Relaxed structures: Pm-3m SrMg(100) on Fm-3m TiN(100)

5 cells of SrMg(100) on 10 of TiN(100), with [02-1] along [01-2]; the film is strained by +1.3% and +1.3% in the plane and −1.7% along its normal. The learned potential PET-MAD placed the film on the substrate, for up to three pairs of terminations. DFT then relaxed up to 6 Å on each side of the interface, with the rest of the substrate held and the rest of the film rigid, and the same atoms of each slab alone.

The interface (15 Mg, 60 N, 15 Sr and 60 Ti atoms), relaxed in r2SCAN+rVV10:
150
Lattice="2.9929 8.9787 0 -8.9787 2.9929 0 0 0 35.84" pbc="T T F"
N -8.977 2.992 6.571
N -5.984 2.992 6.571
N -2.991 2.992 6.571
N 0.001 2.992 6.571
N -5.984 5.985 6.571
N -2.991 5.985 6.571
N 0.001 5.985 6.571
N -5.984 8.978 6.571
N -2.991 8.978 6.571
N 0.001 8.978 6.571
Ti -1.496 1.494 6.753
Ti -7.482 4.487 6.753
Ti -4.489 4.487 6.753
Ti -1.496 4.487 6.753
Ti 1.497 4.487 6.753
Ti -4.489 7.48 6.753
Ti -1.496 7.48 6.753
Ti 1.497 7.48 6.753
Ti -4.489 10.473 6.753
Ti -1.496 10.473 6.753
N -1.497 1.495 8.734
N -7.482 4.488 8.734
N -4.49 4.488 8.734
N -1.497 4.488 8.734
N 1.496 4.488 8.734
N -4.49 7.48 8.734
N -1.497 7.481 8.734
N 1.496 7.481 8.734
N -4.49 10.473 8.734
N -1.497 10.473 8.734
Ti -5.988 2.991 8.755
Ti -2.995 2.991 8.755
Ti -0.002 2.991 8.755
Ti -5.988 5.984 8.755
Ti -2.995 5.984 8.755
Ti -0.002 5.984 8.755
Ti -5.988 8.977 8.755
Ti -2.995 8.977 8.755
Ti -0.002 8.977 8.755
Ti 2.991 8.977 8.755
Ti -1.499 1.496 10.835
Ti -7.485 4.489 10.835
Ti -4.492 4.489 10.835
Ti -1.499 4.489 10.835
Ti 1.494 4.489 10.835
Ti -4.492 7.482 10.835
Ti -1.499 7.482 10.835
Ti 1.494 7.482 10.835
Ti -4.492 10.475 10.835
Ti -1.499 10.475 10.835
N -5.986 2.992 10.864
N -2.993 2.992 10.864
N 0 2.992 10.864
N -5.986 5.984 10.864
N -2.993 5.984 10.864
N 0 5.984 10.864
N -5.986 8.977 10.864
N -2.993 8.977 10.864
N 0 8.977 10.864
N 2.992 8.977 10.864
N -4.49 1.496 12.938
N -1.498 1.497 12.938
N -7.485 4.49 12.931
N -4.493 4.491 12.927
N -1.496 4.49 12.929
N 1.494 4.49 12.935
N -4.493 7.481 12.935
N -1.498 7.483 12.945
N 1.494 7.482 12.941
N -4.491 10.475 12.928
Ti -8.978 2.992 12.979
Ti -5.986 2.995 12.974
Ti -2.995 2.996 12.977
Ti -0.001 2.993 12.983
Ti -5.99 5.985 12.987
Ti -2.995 5.986 12.977
Ti -0.003 5.985 12.98
Ti -5.991 8.978 12.982
Ti -2.996 8.978 12.98
Ti -0.001 8.978 12.983
Ti -7.491 4.487 15.038
Ti -4.484 4.494 15.027
Ti -1.496 4.496 15.034
Ti 1.49 4.498 15.045
Ti -4.494 10.467 15.036
N -0.003 0.005 15.066
Ti -1.502 1.506 15.064
N -5.987 2.994 15.065
N -2.996 2.995 15.068
N 0.001 2.997 15.08
N -5.992 5.985 15.074
N -2.997 5.991 15.074
N 0.002 5.992 15.087
Ti -4.493 7.487 15.063
Ti -1.496 7.487 15.078
Ti 1.496 7.49 15.075
N -5.994 8.976 15.076
N -2.997 8.976 15.079
N -0.001 8.981 15.078
Ti -1.502 10.463 15.063
Ti -8.926 3.01 17.06
Ti -5.988 3.006 17.053
Ti -3.008 3.045 17.066
Ti 0.016 3.03 17.08
Ti -6.025 5.939 17.062
Ti -2.988 5.952 17.08
Ti -0.004 5.954 17.1
Ti -5.996 8.979 17.09
Ti -3.041 9.002 17.099
Ti 0.008 8.988 17.106
N -4.504 1.507 17.198
N -1.495 1.521 17.176
N -4.488 4.492 17.207
N -1.502 4.493 17.215
N -4.514 7.469 17.184
N -1.497 7.48 17.221
N 1.52 7.497 17.224
N -4.495 10.483 17.178
N -7.474 4.475 17.293
N 1.483 4.486 17.255
Mg -4.692 7.266 19.24
Mg -4.589 1.573 19.317
Mg -1.463 1.725 19.268
Mg -1.508 7.427 19.386
Mg 1.789 7.612 19.351
Sr -7.309 3.952 20.278
Sr 0.954 4.703 20.6
Sr -3.213 4.502 20.747
Sr -3.869 9.066 21.608
Sr 0.168 9.295 21.809
Mg -5.649 6.158 23.096
Mg -5.178 2.649 23.205
Mg -0.738 2.836 23.201
Mg -1.487 6.605 23.158
Mg -6.255 10.688 23.407
Sr -7.442 4.008 25.434
Sr -3.252 4.607 25.434
Sr 0.938 5.205 25.434
Sr -3.85 8.797 25.434
Sr 0.34 9.396 25.434
Mg -5.051 2.208 27.469
Mg -0.861 2.807 27.469
Mg -5.649 6.398 27.469
Mg -1.459 6.997 27.469
Mg -6.248 10.588 27.469
Sr -7.447 4.006 29.521
Sr -3.257 4.605 29.521
Sr 0.933 5.203 29.521
Sr -3.856 8.795 29.521
Sr 0.334 9.394 29.521

The strained slab of Pm-3m SrMg(100) alone (15 Mg and 15 Sr atoms), relaxed in r2SCAN+rVV10:
30
Lattice="2.9929 8.9787 0 -8.9787 2.9929 0 0 0 24" pbc="T T F"
Mg -4.707 2.044 6.767
Mg -1.167 2.456 6.755
Mg -5.567 6.434 6.755
Mg -1.346 7.408 6.765
Mg 2.329 7.869 6.754
Sr -7.429 4.017 8.729
Sr 0.866 5.189 8.711
Sr -3.235 4.681 8.774
Sr -3.936 8.893 8.764
Sr 0.295 9.416 9.042
Mg -5.69 6.441 10.886
Mg -5.125 2.287 10.978
Mg -0.849 2.882 10.968
Mg -1.515 6.994 10.977
Mg -6.247 10.601 10.97
Sr -7.476 4.045 13.004
Sr -3.286 4.644 13.004
Sr 0.904 5.242 13.004
Sr -3.884 8.834 13.004
Sr 0.306 9.433 13.004
Mg -5.085 2.245 15.039
Mg -0.895 2.844 15.039
Mg -5.683 6.435 15.039
Mg -1.493 7.034 15.039
Mg -6.282 10.625 15.039
Sr -7.481 4.043 17.09
Sr -3.291 4.642 17.09
Sr 0.899 5.24 17.09
Sr -3.89 8.832 17.09
Sr 0.3 9.431 17.09

The interface (15 Mg, 60 N, 15 Sr and 60 Ti atoms), relaxed in r2SCAN+rVV10:
150
Lattice="2.9929 8.9787 0 -8.9787 2.9929 0 0 0 38.4" pbc="T T F"
N -8.977 2.992 7.439
N -5.984 2.992 7.439
N -2.991 2.992 7.439
N 0.001 2.992 7.439
N -5.984 5.985 7.439
N -2.991 5.985 7.439
N 0.001 5.985 7.439
N -5.984 8.978 7.439
N -2.991 8.978 7.439
N 0.001 8.978 7.439
Ti -1.496 1.494 7.621
Ti -7.482 4.487 7.621
Ti -4.489 4.487 7.621
Ti -1.496 4.487 7.621
Ti 1.497 4.487 7.621
Ti -4.489 7.48 7.621
Ti -1.496 7.48 7.621
Ti 1.497 7.48 7.621
Ti -4.489 10.473 7.621
Ti -1.496 10.473 7.621
N -1.497 1.495 9.602
Ti -5.988 2.991 9.622
Ti -2.995 2.991 9.622
Ti -0.002 2.991 9.622
N -7.482 4.488 9.602
N -4.49 4.488 9.602
N -1.497 4.488 9.602
N 1.496 4.488 9.602
Ti -5.988 5.984 9.622
Ti -2.995 5.984 9.622
Ti -0.002 5.984 9.622
N -4.49 7.48 9.602
N -1.497 7.481 9.602
N 1.496 7.481 9.602
Ti -5.988 8.977 9.622
Ti -2.995 8.977 9.622
Ti -0.002 8.977 9.622
Ti 2.991 8.977 9.622
N -4.49 10.473 9.602
N -1.497 10.473 9.602
Ti -1.499 1.496 11.702
N -5.986 2.992 11.732
N -2.993 2.992 11.732
N 0 2.992 11.732
Ti -7.485 4.489 11.702
Ti -4.492 4.489 11.702
Ti -1.499 4.489 11.702
Ti 1.494 4.489 11.702
N -5.986 5.984 11.732
N -2.993 5.984 11.732
N 0 5.984 11.732
Ti -4.492 7.482 11.702
Ti -1.499 7.482 11.702
Ti 1.494 7.482 11.702
N -5.986 8.977 11.732
N -2.993 8.977 11.732
N 0 8.977 11.732
N 2.992 8.977 11.732
Ti -4.492 10.475 11.702
Ti -1.499 10.475 11.702
N -1.501 1.494 13.815
N -7.487 4.487 13.784
N -4.489 4.485 13.785
N -1.498 4.489 13.802
N 1.493 4.492 13.784
Ti -5.987 5.985 13.827
N -4.487 7.483 13.784
N -1.495 7.483 13.815
N 1.494 7.485 13.815
N -4.491 10.474 13.802
N -1.497 10.471 13.815
Ti -5.988 2.985 13.852
Ti -2.993 2.987 13.863
Ti -0.009 2.993 13.851
Ti -2.987 5.984 13.851
Ti -0.003 5.99 13.862
Ti -5.987 8.986 13.851
Ti -2.989 8.979 13.862
Ti -0.002 8.978 13.879
Ti 2.987 8.977 13.863
Ti -1.517 1.495 15.95
N -5.992 2.989 15.925
N -0.005 2.996 15.924
Ti -7.505 4.484 15.868
Ti -4.487 4.467 15.869
Ti -1.499 4.489 15.906
Ti 1.49 4.51 15.867
N -5.988 5.985 15.855
N -2.991 5.981 15.924
Ti -4.47 7.486 15.868
Ti -1.48 7.483 15.949
Ti 1.494 7.501 15.949
N -5.984 8.981 15.924
Ti -4.491 10.475 15.906
Ti -1.497 10.456 15.95
N -0.006 0.003 15.959
N -2.998 2.988 15.96
N 0.002 5.99 15.959
N -2.99 8.974 15.959
N -0.002 8.978 16.012
Ti -5.988 5.986 17.769
Ti -8.94 3.027 17.946
Ti -6.021 3.036 17.887
Ti -3.03 3.033 17.947
Ti 0.042 3.025 17.885
Ti 0.033 5.944 17.945
Ti -3.039 5.953 17.886
Ti -5.956 8.934 17.884
Ti -3.036 8.943 17.947
Ti -0.001 8.977 18.038
N -7.468 4.528 18.088
N -4.53 4.505 18.089
N -4.508 7.443 18.087
N -7.446 7.466 18.086
N -4.526 1.509 18.195
N -1.485 1.531 18.195
N -1.498 4.489 18.161
N -1.511 7.446 18.195
N 1.53 7.468 18.195
N -4.492 10.474 18.161
Sr -5.976 5.974 20.736
Sr -1.282 2.278 20.78
Sr -1.704 6.688 20.779
Sr 2.289 7.266 20.779
Sr -2.28 10.681 20.781
Mg -7.749 3.598 22.875
Mg -3.598 4.212 22.876
Mg 0.617 4.753 22.873
Mg -4.215 8.361 22.874
Mg 0.005 8.973 22.96
Sr -1.188 2.394 25.028
Sr -5.981 5.979 25.028
Sr -1.794 6.572 25.027
Sr -6.574 10.166 25.028
Sr -2.396 10.772 25.028
Mg -7.777 3.585 27.149
Mg -3.587 4.184 27.149
Mg 0.603 4.782 27.149
Mg -4.185 8.374 27.149
Mg 0.005 8.972 27.149
Sr -1.197 2.384 29.211
Sr -5.985 5.976 29.211
Sr -1.795 6.574 29.211
Sr -6.584 10.166 29.211
Sr -2.394 10.764 29.211
Mg -7.782 3.581 31.201
Mg -3.592 4.179 31.201
Mg 0.598 4.778 31.201
Mg -4.19 8.37 31.201
Mg 0 8.968 31.201

The strained slab of Pm-3m SrMg(100) alone (15 Mg and 15 Sr atoms), relaxed in r2SCAN+rVV10:
30
Lattice="2.9929 8.9787 0 -8.9787 2.9929 0 0 0 24" pbc="T T F"
Sr -1.194 2.391 6.844
Sr -5.98 5.982 6.839
Sr -1.788 6.579 6.846
Sr -6.579 10.174 6.845
Sr -2.391 10.767 6.843
Mg -7.774 3.59 8.881
Mg -3.59 4.184 8.881
Mg 0.608 4.781 8.881
Mg -4.186 8.373 8.881
Mg 0.005 8.976 8.883
Sr -1.191 2.39 10.975
Sr -5.979 5.981 10.976
Sr -1.789 6.578 10.974
Sr -6.579 10.171 10.974
Sr -2.39 10.768 10.975
Mg -7.776 3.586 13.029
Mg -3.586 4.184 13.029
Mg 0.605 4.783 13.029
Mg -4.184 8.374 13.029
Mg 0.006 8.973 13.029
Sr -1.196 2.385 15.09
Sr -5.984 5.976 15.09
Sr -1.794 6.575 15.09
Sr -6.583 10.166 15.09
Sr -2.393 10.765 15.09
Mg -7.781 3.581 17.08
Mg -3.591 4.18 17.08
Mg 0.599 4.779 17.08
Mg -4.189 8.37 17.08
Mg 0.001 8.969 17.08
